Relaxed structures: amorphous SiO2/HfO2 with an oxide layer of 50% In and 50% P

Each slab has the added oxide between SiO2 below and HfO2 above. Learned potentials melted, quenched and relaxed it. DFT then relaxed only its middle, for up to 12 steps.

A slab (Hf24In4O112P4Si24), relaxed in r2SCAN:
168
Lattice="10.5 0 0 0 10.5 0 0 0 30" pbc="T T F"
O 0.493 5.216 5.243
O 2.573 7.153 5.431
O 10.473 7.84 5.686
O 10.097 2.412 5.847
Si 1.056 6.641 5.869
O 5.292 7.533 5.951
O 3.752 9.564 5.983
O 7.954 8.522 6.096
Si 0.107 3.94 6.235
O 7.368 5.939 6.311
Si 3.743 7.962 6.283
O 5.491 1.182 6.45
Si 6.806 7.455 6.566
Si 9.496 8.738 6.638
O 10.063 10.273 6.573
O 2.925 1.389 6.722
Si 4.159 0.345 6.875
O 1.523 3.655 6.939
O 8.011 1.134 6.983
Si 9.605 1.288 6.955
O 6.892 3.44 7.104
O 9.396 4.462 7.173
Si 7.82 4.749 7.336
Si 6.64 1.864 7.381
O 1.114 6.364 7.461
Si 2.595 2.684 7.613
O 3.295 7.754 7.848
O 3.906 3.559 7.932
O 6.683 7.696 8.178
O 9.544 8.254 8.2
O 10.08 1.79 8.449
O 5.128 5.672 8.4
O 4.412 10.347 8.412
Si 2.109 6.927 8.593
O 6.284 1.548 8.946
O 7.615 5.301 8.855
O 2.072 2.208 9.049
Si 4.027 4.717 9.053
Si 6.416 6.373 9.063
O 2.7 5.621 9.336
O 1.331 7.977 9.54
Si 5.286 0.471 9.624
Si 10.209 8.076 9.647
Si 0.584 2.075 9.67
O 10.385 3.338 10.447
O 9.779 6.687 10.361
O 4.488 4.139 10.491
O 6.17 9.923 10.503
O 6.127 6.627 10.634
O 9.718 9.288 10.601
O 4.242 1.14 10.663
O 0.812 0.96 10.818
O 2.132 3.635 11.44
Si 0.586 3.746 11.858
Si 3.632 4.036 11.868
Si 9.587 6.425 11.949
Si 6.447 9.755 12.099
O 8.06 6.108 12.231
Si 6.552 6.686 12.214
Si 9.518 9.366 12.215
Si 4.128 1.209 12.268
Si 1.04 1.008 12.426
O 0.013 5.158 12.409
O 8.026 10.003 12.465
O 6.207 8.244 12.592
O 4.273 2.77 12.734
O 3.406 5.365 12.688
O 9.843 7.844 12.743
O 5.36 0.268 12.848
O 2.63 0.754 12.759
O 0.488 2.49 12.943
O 0.092 10.314 12.968
O 5.972 5.847 13.437
In 4.261 5.861 14.409
O 1.901 4.596 15.172
O 1.111 0.969 15.339
O 2.705 6.927 15.31
O 8.092 8.491 15.443
O 8.616 0.484 15.684
In 1.849 2.748 15.891
P 1.734 5.937 15.942
O 0.264 6.332 15.875
O 4.659 4.606 16.036
P 7.712 9.816 16.114
O 6.231 10.199 16.093
Hf 10.372 0.585 16.743
In 9.591 7.716 16.787
O 0.55 9.189 17.006
Hf 4.727 0.716 17.132
O 5.729 2.61 17.072
P 5.504 4.129 17.194
O 6.839 4.92 17.323
O 3.398 9.761 17.282
O 3.137 1.991 17.441
O 2.158 5.71 17.412
O 0.53 2.365 17.513
O 8.181 9.547 17.602
O 4.759 4.475 18.549
O 8.821 6.975 18.574
Hf 2.024 9.201 18.556
O 0.484 0.318 18.906
O 5.488 0.319 18.909
O 8.209 1.221 19.034
O 9.115 3.64 18.967
Hf 1.847 2.031 19.104
O 6.22 7.367 19.147
O 0.811 7.479 19.086
Hf 7.404 5.689 19.157
In 6.974 9.351 19.265
O 1.374 4.026 19.448
Hf 2.139 5.931 19.404
O 3.296 7.775 19.447
P 8.122 2.622 19.613
O 6.86 3.506 19.584
O 2.786 0.131 19.824
O 3.551 2.46 20.255
Hf 4.949 3.857 20.545
Hf 9.883 7.472 20.504
O 8.645 9.188 20.471
Hf 9.893 0.338 20.641
Hf 4.822 7.26 20.615
Hf 4.522 0.625 20.686
Hf 10.234 4.061 20.667
O 3.631 5.532 20.702
O 8.836 5.649 20.688
O 0.705 2.072 20.996
O 8.695 2.417 21.04
O 6.131 5.641 21.016
O 5.612 9.228 21.047
O 0.81 5.845 21.095
O 0.58 9.226 21.125
O 5.833 2.082 21.215
O 10.034 0.436 22.748
O 10.035 3.937 22.745
O 10.032 7.436 22.745
O 4.783 0.439 22.753
O 4.783 3.942 22.755
O 4.783 7.438 22.755
O 7.313 0.435 22.939
O 2.064 3.934 22.949
O 7.314 3.935 22.94
O 7.31 7.433 22.947
O 2.063 0.435 22.952
O 2.064 7.437 22.95
Hf 0.951 2.185 23.234
Hf 6.198 2.184 23.23
Hf 0.951 5.685 23.23
Hf 6.196 5.683 23.238
Hf 0.95 9.184 23.233
Hf 6.198 9.185 23.233
Hf 3.537 0.435 24.34
Hf 8.784 0.433 24.331
Hf 3.536 3.935 24.341
Hf 8.786 3.932 24.33
Hf 3.536 7.435 24.342
Hf 8.787 7.431 24.331
O 4.833 2.188 24.707
O 10.082 2.188 24.705
O 4.833 5.686 24.717
O 10.082 5.682 24.702
O 4.835 9.188 24.711
O 10.083 9.181 24.705
O 2.391 2.185 24.766
O 7.64 2.183 24.754
O 2.39 5.686 24.761
O 7.641 5.681 24.759
O 2.392 9.186 24.765
O 7.642 9.186 24.754

A slab (Hf24In4O112P4Si24), relaxed in r2SCAN:
168
Lattice="10.5 0 0 0 10.5 0 0 0 30" pbc="T T F"
O 1.396 0.926 5.405
O 4.021 1.155 5.447
O 2.792 8.955 5.452
O 6.609 2.054 5.601
O 0.823 3.657 5.711
Si 2.76 0.124 5.866
O 9.337 1.757 5.853
O 4.261 6.503 5.902
O 4.731 3.863 5.976
Si 0.438 2.083 6.095
Si 5.057 2.26 6.133
O 1.676 6.366 6.3
Si 2.963 7.455 6.283
O 9.622 5.495 6.512
Si 7.914 2.068 6.606
Si 0.707 5.04 6.649
Si 5.08 5.308 6.7
O 6.716 5.609 6.713
O 8.079 3.522 7.31
Si 8.201 5.135 7.282
O 2.84 0.066 7.485
O 0.707 1.94 7.677
O 5.08 1.998 7.746
O 7.493 1.018 7.796
O 3.342 8.028 7.76
O 5.368 9.921 8.059
O 1.086 4.467 8.161
O 4.499 5.243 8.23
O 0.065 7.515 8.154
Si 3.788 9.513 8.253
Si 6.01 0.874 8.475
O 8.447 5.785 8.739
Si 0.792 3.009 8.88
Si 9.559 6.991 9.19
O 9.903 3.214 9.726
Si 4.165 5.866 9.669
O 3.294 9.402 9.809
O 2.639 6.461 9.898
O 1.685 2.144 10.019
O 8.812 8.299 9.988
O 6.112 0.971 10.075
O 10.414 0.067 10.218
O 4.797 7.303 10.245
Si 3.253 7.902 10.441
O 10.249 6.254 10.508
O 4.558 4.745 10.79
Si 9.395 9.462 10.901
Si 0.913 1.085 11.011
Si 7.107 1.047 11.333
O 7.929 2.422 11.301
Si 9.426 3.018 11.255
O 8.102 10.291 11.518
O 2.552 8.162 11.894
O 10.477 2.002 11.992
Si 9.832 5.899 11.976
O 1.767 0.199 12.125
O 9.44 4.34 12.143
O 10.38 8.885 12.132
Si 4.756 5.003 12.365
O 8.512 6.705 12.488
Si 1.433 9.137 12.518
O 6.056 1.168 12.617
O 5.793 6.198 12.705
O 5.393 3.592 12.945
O 0.644 6.126 12.937
O 3.317 5.31 13.053
O 3.754 1.803 13.412
Si 7.248 6.36 13.426
P 5.223 2.149 13.479
Si 1.843 5.388 13.719
O 7.438 4.93 14.093
O 1.367 3.963 14.239
O 1.626 8.867 14.165
O 7.253 7.557 14.519
In 2.064 2.111 14.593
O 5.821 2.09 14.887
O 1.998 6.47 15.013
O 8.438 1.843 15.072
O 0.384 1.022 15.243
P 2.141 7.995 15.347
In 8.141 3.918 15.546
O 3.53 8.346 15.772
O 6.613 9.771 15.79
O 3.238 0.82 15.95
P 9.684 1.521 16.009
Si 7.126 8.235 15.958
Hf 6.83 1.09 16.445
O 1.138 8.183 16.535
O 9.967 2.84 16.747
O 2.669 3.126 16.675
O 8.6 8.283 16.762
O 8.971 0.508 16.932
O 8.898 5.243 16.918
In 10.159 6.76 16.892
O 6.179 7.404 16.948
P 3.445 1.844 17.028
O 7.295 3.018 17.292
O 4.961 2.03 17.376
In 4.509 8.09 17.722
O 7.051 0.039 18.424
O 2.783 1.518 18.403
O 2.882 6.956 18.42
Hf 8.851 3.858 18.585
O 0.366 4.874 18.568
Hf 8.779 9.314 18.576
O 7.012 5.085 18.736
O 3.487 9.588 18.746
O 0.208 10.053 18.763
Hf 5.685 3.546 18.942
O 3.688 4.296 18.907
O 10.381 7.522 18.857
Hf 1.804 3.39 19.012
Hf 1.722 8.579 19.084
O 10.28 2.524 19.334
O 7.97 7.933 19.739
O 7.49 2.685 19.752
O 5.152 7.199 19.782
O 5.084 1.974 20.072
Hf 3.574 5.993 20.138
Hf 3.594 0.591 20.201
Hf 0.219 6.035 20.244
Hf 6.918 6.356 20.236
Hf 6.86 0.842 20.271
Hf 0.24 0.871 20.296
O 1.969 2.024 20.541
O 8.91 5.068 20.529
O 1.835 7.29 20.631
O 8.805 10.458 20.554
O 1.79 4.713 20.672
O 5.366 4.787 20.73
O 1.823 9.963 20.721
O 5.313 10.072 20.787
O 0.068 0.723 22.365
O 3.578 0.723 22.367
O 7.067 0.723 22.368
O 0.072 5.974 22.365
O 3.576 5.972 22.366
O 7.07 5.973 22.366
O 0.072 3.443 22.554
O 3.574 3.442 22.556
O 7.076 3.443 22.558
O 0.068 8.694 22.569
O 3.571 8.693 22.566
O 7.066 8.692 22.567
Hf 1.824 4.557 22.843
Hf 5.324 4.56 22.843
Hf 8.823 4.558 22.845
Hf 1.819 9.805 22.849
Hf 5.319 9.81 22.855
Hf 8.816 9.806 22.852
Hf 0.07 1.97 23.948
Hf 3.572 1.971 23.95
Hf 7.072 1.972 23.952
Hf 0.069 7.217 23.955
Hf 3.57 7.218 23.954
Hf 7.066 7.217 23.956
O 1.82 0.671 24.322
O 5.32 0.675 24.331
O 8.817 0.672 24.324
O 1.819 5.918 24.321
O 5.321 5.92 24.325
O 8.82 5.92 24.323
O 1.821 3.113 24.368
O 5.322 3.117 24.369
O 8.825 3.115 24.374
O 1.82 8.361 24.377
O 5.317 8.364 24.384
O 8.816 8.361 24.379

A slab (Hf24In4O112P4Si24), relaxed in r2SCAN:
168
Lattice="10.5 0 0 0 10.5 0 0 0 30" pbc="T T F"
O 1.267 0.123 5.392
O 0.49 7.967 5.497
O 6.557 0.323 5.587
O 2.345 2.781 5.564
O 9.202 10.196 5.633
O 3.813 0.568 5.704
O 9.549 5.747 5.885
Si 2.338 1.19 6.021
O 1.743 5.409 6.049
O 5.148 8.707 5.993
Si 0.176 9.542 5.964
O 7.135 4.186 6.21
Si 5.132 10.328 6.249
O 4.388 4.452 6.277
Si 0.481 6.482 6.282
O 7.004 6.656 6.306
Si 2.765 4.144 6.419
Si 7.849 10.387 6.517
Si 8.097 5.47 6.586
Si 6.256 7.944 6.924
Si 5.749 4.013 7.101
O 7.51 8.94 7.188
O 1.971 1.234 7.605
O 0.181 9.492 7.578
O 5.652 2.505 7.655
O 7.8 0.941 7.779
O 5.297 0.058 7.875
O 0.517 6.892 7.856
O 2.685 3.723 7.989
O 8.501 5.274 8.161
O 5.387 7.601 8.255
Si 6.307 1.23 8.426
O 5.978 4.854 8.491
Si 0.326 8.301 8.647
Si 2.272 2.344 8.735
O 0.281 3.208 8.708
Si 9.551 4.22 9.116
O 9.254 8.249 9.076
Si 5.945 6.346 9.251
O 6.234 1.316 9.998
O 10.226 5.403 10.02
O 7.273 6.921 10.033
O 8.523 3.437 10.129
O 2.395 5.889 10.148
O 1.05 8.424 10.104
O 2.704 1.949 10.187
Si 8.284 8.165 10.325
O 4.943 6.138 10.482
O 7.417 9.516 10.557
Si 1.05 5.343 10.896
Si 6.931 0.423 11.159
Si 3.551 6.358 11.191
O 1.349 3.859 11.48
Si 8.109 3.027 11.646
Si 0.438 8.019 11.609
O 9.314 8.127 11.623
O 8.102 1.366 11.749
Si 2.238 2.487 11.68
O 3.468 7.864 11.788
O 6.641 3.609 12.007
O 0.79 6.479 12.035
O 5.748 0.142 12.211
O 1.302 1.494 12.483
O 3.61 2.886 12.479
O 3.356 5.435 12.49
O 1.256 8.878 12.738
O 9.078 3.548 12.857
Si 2.791 8.475 13.136
Si 3.388 4.175 13.469
O 3.7 9.739 13.605
In 0.105 2.593 13.74
Si 5.248 10.209 13.654
In 6.507 4.37 13.842
O 2.041 3.734 14.326
O 7.327 6.138 14.299
O 6.253 9.134 14.294
O 2.829 7.411 14.38
O 5.281 1.06 14.588
O 4.493 4.612 14.567
O 9.929 0.959 14.896
Hf 6.933 7.632 15.341
O 6.643 3.003 15.415
P 5.698 1.891 15.823
O 0.02 3.469 15.915
Hf 3.447 6.689 16.067
In 2.464 2.912 16.215
P 10.47 0.609 16.264
O 5.293 7.185 16.302
O 1.367 1.183 16.517
O 4.414 2.305 16.522
O 0.04 5.895 16.466
O 0.058 9.577 16.45
O 8.413 7.858 16.731
O 6.513 1.001 16.795
O 2.84 4.89 16.933
P 10.168 4.481 16.956
O 2.257 8.021 17.097
Hf 0.111 7.75 17.241
O 9.453 1.064 17.383
O 8.685 4.511 17.355
Hf 7.733 1.377 18.333
O 0.464 4.093 18.29
O 4.575 9.568 18.647
O 2.628 2.666 18.667
O 6.396 3.066 18.721
O 1.204 6.57 18.738
In 7.637 8.164 18.652
O 3.788 6.652 18.8
Hf 2.543 5.002 18.903
O 6.666 6.325 18.857
O 2.14 0.08 19.006
Hf 7.694 4.603 19.132
O 9.657 7.948 19.069
Hf 2.91 8.569 19.098
O 7.279 10.13 19.069
P 2.497 1.425 19.577
O 8.793 2.681 19.582
O 4.074 4.629 20.22
O 3.87 1.337 20.334
Hf 10.435 3.401 20.336
O 9.29 5.142 20.279
Hf 5.189 6.545 20.324
Hf 5.534 9.931 20.31
Hf 5.264 2.977 20.401
Hf 0.165 6.801 20.388
O 1.38 1.8 20.618
O 1.351 4.898 20.742
O 6.676 8.21 20.721
O 4.165 8.288 20.728
O 6.44 1.327 20.801
O 6.535 4.69 20.849
O 1.51 8.222 20.768
O 5.413 6.578 22.449
O 0.17 3.079 22.459
O 5.416 3.084 22.464
O 0.162 6.583 22.463
O 0.163 10.073 22.465
O 5.416 10.074 22.457
O 2.694 3.077 22.658
O 7.943 3.081 22.652
O 2.688 6.578 22.651
O 7.941 6.581 22.662
O 2.691 10.076 22.652
O 7.942 10.082 22.665
Hf 1.579 1.327 22.944
Hf 6.83 1.331 22.948
Hf 1.578 4.828 22.942
Hf 6.827 4.831 22.943
Hf 1.573 8.328 22.946
Hf 6.829 8.33 22.943
Hf 4.162 3.078 24.047
Hf 9.414 3.08 24.041
Hf 4.164 6.577 24.034
Hf 9.412 6.58 24.05
Hf 4.162 10.075 24.04
Hf 9.414 10.079 24.051
O 0.207 1.33 24.414
O 5.455 1.327 24.415
O 0.207 4.831 24.414
O 5.456 4.835 24.415
O 0.206 8.33 24.424
O 5.455 8.324 24.41
O 3.016 1.326 24.471
O 8.267 1.336 24.476
O 3.016 4.829 24.468
O 8.265 4.828 24.471
O 3.015 8.328 24.467
O 8.264 8.331 24.477

A slab (Hf24In4O112P4Si24), relaxed in r2SCAN:
168
Lattice="10.5 0 0 0 10.5 0 0 0 30" pbc="T T F"
O 7.506 3.908 5.246
O 5.923 6.235 5.436
O 10.264 2.8 5.523
Si 8.931 3.667 6.032
Si 6.281 4.722 6.007
O 4.933 3.802 6.079
O 3.517 6.931 6.064
O 5.306 8.948 6.077
O 1.143 0.468 6.153
O 2.437 2.69 6.16
O 9.44 5.187 6.342
Si 5.055 7.336 6.301
O 4.754 1.205 6.371
Si 0.943 2.064 6.439
O 1.452 8.335 6.559
Si 3.985 2.627 6.708
O 1.377 5.684 6.884
Si 4.836 10.209 7.036
Si 2.263 7.018 7.068
Si 1.723 9.815 7.138
O 8.547 2.899 7.415
O 6.855 5.044 7.496
O 3.308 9.922 7.463
Si 10.419 5.594 7.563
O 5.298 7.05 7.888
O 0.447 2.175 8.008
O 3.798 2.827 8.312
O 10.167 6.987 8.34
O 5.816 10.239 8.342
Si 6.586 6.3 8.481
O 7.691 7.498 8.546
Si 9.658 3 8.593
O 2.628 7.058 8.648
O 1.031 9.946 8.56
O 10.247 4.505 8.745
Si 9.04 7.455 9.464
Si 4.55 2.576 9.732
O 4.115 8.923 9.779
Si 5.043 10.217 9.811
O 8.922 2.353 9.867
O 6.184 2.654 9.916
O 6.288 5.681 9.905
O 4.128 1.045 10.035
O 9.657 8.83 10.038
Si 0.667 9.439 10.05
Si 3.102 7.728 10.051
O 1.7 8.32 10.626
O 3.851 3.679 10.682
Si 7.591 2.673 10.766
O 8.555 6.588 10.798
O 1.42 2.691 11.025
O 0.722 0.151 11.109
O 5.959 10.165 11.127
Si 7.277 5.607 11.183
O 3.875 6.843 11.205
O 1.667 5.314 11.311
Si 2.421 3.914 11.394
O 7.884 4.144 11.355
Si 0.894 1.484 11.958
O 7.577 1.666 12.013
O 6.183 5.776 12.368
Si 4.939 6.821 12.489
O 5.789 8.165 12.643
Si 5.375 9.73 12.603
O 10.05 1.888 12.734
O 3.766 9.753 12.739
O 2.835 3.813 13.012
O 8.891 10.019 12.963
Si 8.648 1.139 13.109
In 1.908 6.297 13.067
O 2.044 1.333 13.15
O 1.01 8.083 13.43
O 3.909 6.547 13.742
O 6.05 0.094 13.767
Si 2.636 2.568 13.998
Hf 9.775 8.787 14.153
In 2.54 9.429 14.286
O 8.421 7.206 14.359
O 8.251 1.393 14.654
O 0.986 5.43 14.747
O 4.012 2.194 14.768
O 0.698 10.21 14.9
O 1.59 3.015 15.177
O 6.475 8.53 15.229
O 6.208 6.097 15.296
P 7.257 7.216 15.393
Hf 7.017 0.012 15.47
P 1.452 4.472 15.811
O 2.765 8.034 15.89
O 8.905 9.533 15.855
In 4.329 6.656 16.044
O 3.299 0.262 16.132
P 4.162 1.544 16.206
O 5.643 1.245 16.351
O 2.852 4.883 16.37
In 0.19 0.385 16.741
O 7.896 7.133 16.785
O 0.437 4.215 16.908
O 3.693 2.525 17.258
O 4.688 8.627 17.34
O 0.531 8.772 17.434
O 6.978 9.61 17.596
Hf 9.012 8.53 17.748
Hf 2.547 9.139 17.651
O 9.244 0.4 18.148
O 4.764 5.771 18.218
O 1.779 0.471 18.317
P 5.67 9.281 18.32
Hf 3.419 4.234 18.522
O 9.538 6.329 18.574
O 1.86 5.615 18.748
O 5.038 0.104 18.77
Hf 0.049 4.577 18.923
O 2.906 8.263 19.339
O 9.392 2.987 19.448
O 1.786 3.182 19.418
O 5.839 8.334 19.52
O 8.439 8.699 19.6
O 4.757 3.203 19.67
Hf 8.962 1.176 19.959
Hf 1.839 1.35 20.124
Hf 5.399 6.462 20.059
Hf 5.272 1.46 20.297
Hf 1.837 6.92 20.309
Hf 9.088 7.054 20.392
O 7.118 0.769 20.649
O 0.291 8.045 20.59
O 3.655 5.694 20.735
O 7.164 5.861 20.671
O 0.157 0.525 20.756
O 3.556 0.584 20.799
O 0.136 5.446 20.781
O 1.888 1.599 22.424
O 5.388 1.603 22.424
O 8.889 1.598 22.425
O 1.887 6.846 22.408
O 8.89 6.847 22.411
O 5.384 6.85 22.407
O 1.887 4.317 22.608
O 5.389 4.321 22.611
O 8.892 4.317 22.606
O 1.887 9.572 22.615
O 5.389 9.575 22.618
O 8.887 9.571 22.615
Hf 0.138 0.185 22.907
Hf 3.638 0.185 22.906
Hf 7.139 0.187 22.908
Hf 0.14 5.433 22.89
Hf 3.637 5.433 22.889
Hf 7.141 5.433 22.887
Hf 1.888 2.849 24.006
Hf 5.389 2.851 24.006
Hf 8.89 2.851 24.005
Hf 1.887 8.092 23.997
Hf 5.387 8.093 23.997
Hf 8.887 8.095 23.998
O 0.141 1.552 24.383
O 3.639 1.551 24.381
O 7.139 1.553 24.383
O 0.138 3.995 24.424
O 3.637 3.994 24.422
O 7.141 3.996 24.421
O 0.141 6.797 24.366
O 3.636 6.796 24.365
O 7.136 6.798 24.361
O 0.136 9.239 24.428
O 3.636 9.237 24.426
O 7.138 9.239 24.43

A slab (Hf24In4O112P4Si24), relaxed in r2SCAN:
168
Lattice="10.5 0 0 0 10.5 0 0 0 30" pbc="T T F"
O 0.204 5.249 5.374
O 2.096 7.242 5.507
O 9.776 2.42 5.628
O 10 7.893 5.729
O 7.37 8.236 5.712
O 7.091 1.838 5.774
O 4.869 7.239 5.843
O 8.949 10.359 5.838
Si 0.604 6.722 5.994
Si 10.411 3.842 6.21
Si 8.625 1.405 6.26
Si 8.78 8.806 6.311
O 4.255 3.054 6.379
Si 3.409 7.758 6.352
O 3.461 9.398 6.376
Si 6.324 7.329 6.564
Si 5.748 2.313 6.662
O 1.421 3.504 6.793
O 7.015 5.874 6.754
O 9.135 4.276 7.123
O 5.224 0.851 7.183
Si 2.862 2.906 7.3
Si 3.783 0.12 7.407
O 2.651 1.291 7.37
O 6.499 3.457 7.534
Si 7.624 4.631 7.578
O 0.657 6.54 7.612
O 3.221 7.095 7.83
O 8.755 1.414 7.903
O 6.136 8.044 8.028
O 8.639 8.682 7.959
Si 1.826 6.92 8.653
O 3.176 3.6 8.759
Si 7.291 8.768 8.918
O 3.758 9.966 8.868
O 7.843 4.937 9.141
O 7.026 10.352 9.166
Si 8.033 1.133 9.343
O 1.724 8.306 9.465
O 1.923 5.674 9.715
O 7.179 2.416 9.875
Si 3.044 9.095 10.039
Si 2.352 4.146 10.058
Si 7.275 3.985 10.312
O 7.568 8.116 10.323
O 9.156 0.877 10.506
O 4.18 8.084 10.646
O 1.278 3.132 10.698
O 5.835 4.613 10.699
O 2.451 9.929 11.287
O 3.408 4.105 11.369
O 8.242 4.122 11.569
Si 4.811 4.713 11.925
Si 7.616 8.448 11.902
Si 9.072 0.632 12.113
Si 4.671 7.767 12.176
O 7.878 10.022 12.293
O 8.656 7.313 12.356
In 2.199 2.502 12.454
O 4.491 6.184 12.454
O 6.193 8.091 12.493
O 10.352 10.195 12.579
O 9.105 2.103 12.903
Si 2.941 10.019 12.861
O 3.456 1.012 13.001
Si 8.75 3.752 13.041
O 5.299 3.687 13.083
O 3.872 8.744 13.157
O 9.746 5.055 13.369
Si 9.445 6.666 13.595
O 0.213 7.777 13.644
P 0.253 9.346 13.875
O 1.739 9.684 13.938
O 7.543 3.987 14.126
O 1.714 3.087 14.255
P 6.043 3.619 14.489
O 6.032 2.193 14.938
O 8.478 6.906 14.867
O 9.906 9.748 15.015
O 5.425 4.643 15.38
Si 1.331 2.595 15.748
O 10.211 2.912 15.898
O 1.393 0.98 16.101
P 8.752 6.704 16.422
O 9.993 5.816 16.485
O 4.7 0.057 16.558
O 2.257 3.353 16.839
In 9.981 0.458 16.889
Hf 6.015 1.39 16.915
O 2.97 6.215 16.947
O 7.873 0.156 17.038
O 7.651 5.786 17.007
O 8.701 8.035 17.087
O 2.526 8.616 17.055
In 4.189 4.56 17.179
Hf 9.351 3.951 17.384
O 7.552 2.953 17.5
In 2.96 0.032 17.57
O 4.563 2.559 17.756
P 2.547 7.339 17.893
O 9.699 1.988 18.42
O 1.148 7.226 18.525
O 0.493 4.189 18.613
O 5.737 4.941 18.649
O 10.072 9.717 18.649
Hf 7.919 9.496 18.719
O 6.295 8.12 18.772
O 6.321 0.823 18.905
O 1.714 1.073 18.86
Hf 2.216 3.031 18.976
Hf 7.184 6.273 19.056
O 3.541 7.403 19.094
O 3.23 4.733 19.308
O 8.531 4.732 19.333
Hf 7.808 2.241 19.451
O 3.895 9.959 19.651
O 8.671 7.666 19.766
O 8.473 0.373 20.107
Hf 0.109 8.008 20.087
Hf 10.471 0.945 20.198
Hf 4.927 8.261 20.269
Hf 4.94 0.947 20.399
O 3.724 2.541 20.417
Hf 4.83 4.327 20.364
Hf 10.201 4.4 20.455
O 9.126 2.695 20.847
O 1.083 2.818 20.76
O 6.26 2.794 20.76
O 5.987 6.27 20.785
O 0.643 6.203 20.888
O 0.872 9.71 20.884
O 6.126 9.744 20.933
O 4.994 0.996 22.501
O 10.245 0.997 22.5
O 4.994 4.496 22.502
O 10.245 4.495 22.497
O 4.995 7.995 22.498
O 10.244 8.001 22.499
O 2.273 1 22.694
O 7.523 0.993 22.699
O 2.273 4.499 22.696
O 7.521 4.492 22.696
O 2.272 8.001 22.691
O 7.522 7.997 22.697
Hf 1.159 2.749 22.982
Hf 6.407 2.743 22.985
Hf 6.408 6.244 22.984
Hf 1.158 6.25 22.979
Hf 6.408 9.745 22.985
Hf 1.155 9.75 22.98
Hf 3.742 0.997 24.085
Hf 8.995 0.995 24.087
Hf 3.744 4.498 24.087
Hf 8.995 4.494 24.083
Hf 3.742 7.998 24.082
Hf 8.995 7.997 24.085
O 2.597 2.749 24.511
O 5.039 2.745 24.459
O 7.848 2.746 24.512
O 10.29 2.748 24.455
O 5.041 6.249 24.458
O 7.85 6.244 24.508
O 10.291 6.249 24.452
O 2.598 6.25 24.506
O 2.591 9.749 24.51
O 5.033 9.745 24.453
O 7.843 9.746 24.518
O 10.286 9.75 24.455
